Relaxed structures from a DFT study of CF3COOH adsorbed on bare Ir(111)

They can include metastable forms and reference structures, such as a clean host or a free molecule. Learned potentials proposed many of the starting structures, and made any amorphous part.

A slab (C2F3HIr64O2), relaxed in r2SCAN+rVV10 with the first 32 atoms held:
72
Lattice="10.8437 0 0 -5.4218 9.3909 0 0 0 28" pbc="T T F"
Ir 0 1.565 5
Ir 2.711 1.565 5
Ir 5.422 1.565 5
Ir 8.133 1.565 5
Ir -1.355 3.913 5
Ir 1.355 3.913 5
Ir 4.066 3.913 5
Ir 6.777 3.913 5
Ir -2.711 6.261 5
Ir 0 6.261 5
Ir 2.711 6.261 5
Ir 5.422 6.261 5
Ir -4.066 8.608 5
Ir -1.355 8.608 5
Ir 1.355 8.608 5
Ir 4.066 8.608 5
Ir 1.355 0.783 7.213
Ir 4.066 0.783 7.213
Ir 6.777 0.783 7.213
Ir 9.488 0.783 7.213
Ir 0 3.13 7.213
Ir 2.711 3.13 7.213
Ir 5.422 3.13 7.213
Ir 8.133 3.13 7.213
Ir -1.355 5.478 7.213
Ir 1.355 5.478 7.213
Ir 4.066 5.478 7.213
Ir 6.777 5.478 7.213
Ir -2.711 7.826 7.213
Ir 0 7.826 7.213
Ir 2.711 7.826 7.213
Ir 5.422 7.826 7.213
Ir 0.004 0.006 9.414
Ir -1.341 2.339 9.42
Ir 1.352 2.341 9.414
Ir 4.072 2.345 9.388
Ir 6.785 2.345 9.388
Ir -2.704 4.69 9.388
Ir 0.008 4.689 9.388
Ir 2.717 4.691 9.388
Ir 5.43 4.691 9.39
Ir -4.061 7.04 9.387
Ir -1.349 7.04 9.39
Ir 1.361 7.04 9.392
Ir 4.073 7.04 9.388
Ir -2.709 9.39 9.392
Ir 0.006 9.387 9.39
Ir 2.72 9.388 9.388
Ir 0.007 1.561 11.639
Ir 2.738 1.56 11.557
Ir 5.426 1.563 11.561
Ir 8.112 1.554 11.565
Ir -1.356 3.936 11.565
Ir 1.367 3.928 11.558
Ir 4.07 3.911 11.562
Ir 6.777 3.913 11.563
Ir -2.707 6.258 11.561
Ir 0.005 6.259 11.564
Ir 2.716 6.258 11.563
Ir 5.426 6.258 11.562
Ir -4.048 8.587 11.557
Ir -1.35 8.605 11.564
Ir 1.359 8.605 11.564
Ir 4.059 8.59 11.558
H 8.953 2.647 13.595
O 0.196 1.449 13.794
O 9.187 2.509 14.57
C -0.542 1.867 14.68
F 1.031 1.023 16.229
C -0.151 1.615 16.152
F 9.774 0.832 16.725
F -0.104 2.773 16.814

A slab (C2F3HIr64O2), relaxed in r2SCAN+rVV10 with the first 32 atoms held:
72
Lattice="10.8437 0 0 -5.4218 9.3909 0 0 0 28" pbc="T T F"
Ir 0 1.565 5
Ir 2.711 1.565 5
Ir 5.422 1.565 5
Ir 8.133 1.565 5
Ir -1.355 3.913 5
Ir 1.355 3.913 5
Ir 4.066 3.913 5
Ir 6.777 3.913 5
Ir -2.711 6.261 5
Ir 0 6.261 5
Ir 2.711 6.261 5
Ir 5.422 6.261 5
Ir -4.066 8.608 5
Ir -1.355 8.608 5
Ir 1.355 8.608 5
Ir 4.066 8.608 5
Ir 1.355 0.783 7.213
Ir 4.066 0.783 7.213
Ir 6.777 0.783 7.213
Ir 9.488 0.783 7.213
Ir 0 3.13 7.213
Ir 2.711 3.13 7.213
Ir 5.422 3.13 7.213
Ir 8.133 3.13 7.213
Ir -1.355 5.478 7.213
Ir 1.355 5.478 7.213
Ir 4.066 5.478 7.213
Ir 6.777 5.478 7.213
Ir -2.711 7.826 7.213
Ir 0 7.826 7.213
Ir 2.711 7.826 7.213
Ir 5.422 7.826 7.213
Ir 0.006 -0.001 9.39
Ir -1.348 2.345 9.386
Ir 1.36 2.346 9.387
Ir 4.072 2.346 9.39
Ir 6.783 2.345 9.391
Ir -2.703 4.695 9.389
Ir 0.005 4.702 9.421
Ir 2.713 4.695 9.389
Ir 5.427 4.691 9.392
Ir -4.06 7.04 9.39
Ir -1.343 7.035 9.413
Ir 1.353 7.035 9.413
Ir 4.07 7.039 9.389
Ir -2.706 9.388 9.389
Ir 0.006 9.385 9.391
Ir 2.718 9.388 9.387
Ir 0.004 1.557 11.563
Ir 2.716 1.562 11.561
Ir 5.428 1.563 11.562
Ir 8.138 1.561 11.563
Ir -1.37 3.894 11.562
Ir 1.379 3.89 11.565
Ir 4.071 3.909 11.565
Ir 6.782 3.908 11.563
Ir -2.729 6.254 11.561
Ir 0.007 6.257 11.639
Ir 2.739 6.256 11.56
Ir 5.426 6.259 11.562
Ir -4.063 8.605 11.562
Ir -1.357 8.626 11.557
Ir 1.366 8.624 11.555
Ir 4.072 8.605 11.562
H 0.014 4.076 13.592
O 0.004 6.481 13.793
O 0.01 4.347 14.568
C 0.009 5.633 14.679
C 0.029 6.096 16.151
F -0.074 7.414 16.23
F 1.178 5.713 16.717
F -0.983 5.537 16.818

A slab (C2F3HIr64O2), relaxed in r2SCAN+rVV10 with the first 32 atoms held:
72
Lattice="10.8437 0 0 -5.4218 9.3909 0 0 0 28" pbc="T T F"
Ir 0 1.565 5
Ir 2.711 1.565 5
Ir 5.422 1.565 5
Ir 8.133 1.565 5
Ir -1.355 3.913 5
Ir 1.355 3.913 5
Ir 4.066 3.913 5
Ir 6.777 3.913 5
Ir -2.711 6.261 5
Ir 0 6.261 5
Ir 2.711 6.261 5
Ir 5.422 6.261 5
Ir -4.066 8.608 5
Ir -1.355 8.608 5
Ir 1.355 8.608 5
Ir 4.066 8.608 5
Ir 1.355 0.783 7.213
Ir 4.066 0.783 7.213
Ir 6.777 0.783 7.213
Ir 9.488 0.783 7.213
Ir 0 3.13 7.213
Ir 2.711 3.13 7.213
Ir 5.422 3.13 7.213
Ir 8.133 3.13 7.213
Ir -1.355 5.478 7.213
Ir 1.355 5.478 7.213
Ir 4.066 5.478 7.213
Ir 6.777 5.478 7.213
Ir -2.711 7.826 7.213
Ir 0 7.826 7.213
Ir 2.711 7.826 7.213
Ir 5.422 7.826 7.213
Ir -1.35 2.345 9.385
Ir 1.361 2.347 9.391
Ir 4.071 2.345 9.391
Ir 6.784 2.345 9.386
Ir -2.706 4.703 9.416
Ir 0.002 4.695 9.395
Ir 2.715 4.691 9.391
Ir 5.43 4.693 9.392
Ir -4.054 7.036 9.412
Ir -1.359 7.035 9.416
Ir 1.361 7.04 9.384
Ir 4.072 7.04 9.389
Ir -5.416 9.388 9.389
Ir -2.705 9.385 9.392
Ir 0.006 9.387 9.386
Ir 2.716 9.388 9.389
Ir 0.003 1.562 11.561
Ir 2.717 1.564 11.563
Ir 5.427 1.562 11.562
Ir 8.137 1.562 11.562
Ir -1.34 3.889 11.565
Ir 1.364 3.908 11.568
Ir 4.071 3.909 11.563
Ir 6.769 3.896 11.558
Ir -2.707 6.258 11.637
Ir 0.028 6.259 11.564
Ir 2.715 6.26 11.561
Ir 5.402 6.254 11.558
Ir -4.07 8.629 11.558
Ir -1.345 8.624 11.559
Ir 1.36 8.606 11.562
Ir 4.07 8.606 11.562
H -0.819 5.193 13.606
O -2.911 6.374 13.79
O -1.054 5.331 14.579
C -2.174 5.967 14.682
C -2.567 6.233 16.15
F -3.776 6.771 16.222
F -1.682 7.075 16.695
F -2.554 5.093 16.842

A slab (C2F3HIr64O2), relaxed in rev-vdW-DF2 with the first 32 atoms held:
72
Lattice="10.9141 0 0 -5.4571 9.4519 0 0 0 28.182" pbc="T T F"
Ir 0 1.575 5.033
Ir 2.729 1.575 5.033
Ir 5.457 1.575 5.033
Ir 8.186 1.575 5.033
Ir -1.364 3.938 5.033
Ir 1.364 3.938 5.033
Ir 4.092 3.938 5.033
Ir 6.821 3.938 5.033
Ir -2.729 6.302 5.033
Ir 0 6.302 5.033
Ir 2.729 6.302 5.033
Ir 5.457 6.302 5.033
Ir -4.092 8.664 5.033
Ir -1.364 8.664 5.033
Ir 1.364 8.664 5.033
Ir 4.092 8.664 5.033
Ir 1.364 0.788 7.26
Ir 4.092 0.788 7.26
Ir 6.821 0.788 7.26
Ir 9.55 0.788 7.26
Ir 0 3.15 7.26
Ir 2.729 3.15 7.26
Ir 5.457 3.15 7.26
Ir 8.186 3.15 7.26
Ir -1.364 5.514 7.26
Ir 1.364 5.514 7.26
Ir 4.092 5.514 7.26
Ir 6.821 5.514 7.26
Ir -2.729 7.877 7.26
Ir 0 7.877 7.26
Ir 2.729 7.877 7.26
Ir 5.457 7.877 7.26
Ir 2.739 0.004 9.443
Ir -1.349 7.083 9.444
Ir 6.821 7.08 9.444
Ir -5.454 9.448 9.444
Ir 5.464 0 9.456
Ir -1.362 2.361 9.451
Ir 1.37 2.368 9.463
Ir 4.095 2.373 9.458
Ir 6.822 2.363 9.452
Ir 0.023 4.713 9.484
Ir 2.736 4.724 9.463
Ir 5.448 4.718 9.459
Ir 8.187 4.722 9.454
Ir 1.388 7.074 9.487
Ir 4.084 7.077 9.47
Ir 2.731 9.45 9.452
Ir 2.739 1.539 11.623
Ir -0.008 1.558 11.633
Ir 5.459 1.581 11.64
Ir 8.189 1.575 11.641
Ir -1.388 3.934 11.64
Ir 6.819 3.935 11.64
Ir -2.719 6.305 11.636
Ir -0.022 6.313 11.637
Ir 5.502 6.315 11.621
Ir -4.086 8.664 11.633
Ir -1.364 8.66 11.635
Ir 1.358 8.688 11.639
Ir 4.104 8.685 11.632
Ir 1.334 3.91 11.665
Ir 2.755 6.337 11.688
Ir 4.082 3.941 11.754
C 3.325 4.535 13.643
O 3.114 5.86 13.666
O 1.97 3.845 13.766
H 1.418 4.454 14.311
F 4.28 2.737 14.92
C 4.118 4.074 14.889
F 5.334 4.654 14.919
F 3.458 4.433 16.021

A slab (C2F3HIr64O2), relaxed in vdW-DF2 with the first 32 atoms held:
72
Lattice="11.2731 0 0 -5.6365 9.7628 0 0 0 29.1088" pbc="T T F"
Ir 0 1.627 5.198
Ir 2.818 1.627 5.198
Ir 5.637 1.627 5.198
Ir 8.455 1.627 5.198
Ir -1.409 4.068 5.198
Ir 1.409 4.068 5.198
Ir 4.227 4.068 5.198
Ir 7.045 4.068 5.198
Ir -2.818 6.509 5.198
Ir 0 6.509 5.198
Ir 2.818 6.509 5.198
Ir 5.637 6.509 5.198
Ir -4.227 8.949 5.198
Ir -1.409 8.949 5.198
Ir 1.409 8.949 5.198
Ir 4.227 8.949 5.198
Ir 1.409 0.814 7.499
Ir 4.227 0.814 7.499
Ir 7.045 0.814 7.499
Ir 9.864 0.814 7.499
Ir 0 3.254 7.499
Ir 2.818 3.254 7.499
Ir 5.637 3.254 7.499
Ir 8.455 3.254 7.499
Ir -1.409 5.695 7.499
Ir 1.409 5.695 7.499
Ir 4.227 5.695 7.499
Ir 7.045 5.695 7.499
Ir -2.818 8.136 7.499
Ir 0 8.136 7.499
Ir 2.818 8.136 7.499
Ir 5.637 8.136 7.499
Ir 2.827 0.009 9.746
Ir -1.392 7.316 9.746
Ir 7.041 7.313 9.746
Ir 5.636 9.76 9.747
Ir 5.64 0.002 9.762
Ir 8.454 -0.001 9.757
Ir 7.043 2.443 9.757
Ir 9.863 2.441 9.755
Ir 1.414 2.45 9.772
Ir 4.228 2.459 9.765
Ir 0.027 4.866 9.799
Ir 2.824 4.879 9.767
Ir 5.621 4.871 9.767
Ir 8.453 4.879 9.758
Ir 1.438 7.304 9.803
Ir 4.212 7.307 9.781
Ir -0.012 1.603 12.013
Ir 2.829 1.585 12
Ir 5.634 1.638 12.023
Ir 8.456 1.629 12.022
Ir 1.361 4.031 12.048
Ir -1.445 4.065 12.021
Ir 7.038 4.066 12.023
Ir -2.809 6.515 12.015
Ir -0.031 6.525 12.017
Ir 5.693 6.529 11.997
Ir -1.411 8.945 12.015
Ir -4.221 8.951 12.013
Ir 1.397 8.983 12.02
Ir 4.241 8.977 12.013
Ir 2.847 6.56 12.077
Ir 4.214 4.071 12.174
C 3.439 4.702 14.096
O 3.211 6.019 14.107
O 2.036 3.96 14.213
H 1.484 4.542 14.776
F 4.385 2.885 15.397
C 4.213 4.24 15.361
F 5.447 4.825 15.408
F 3.54 4.599 16.506
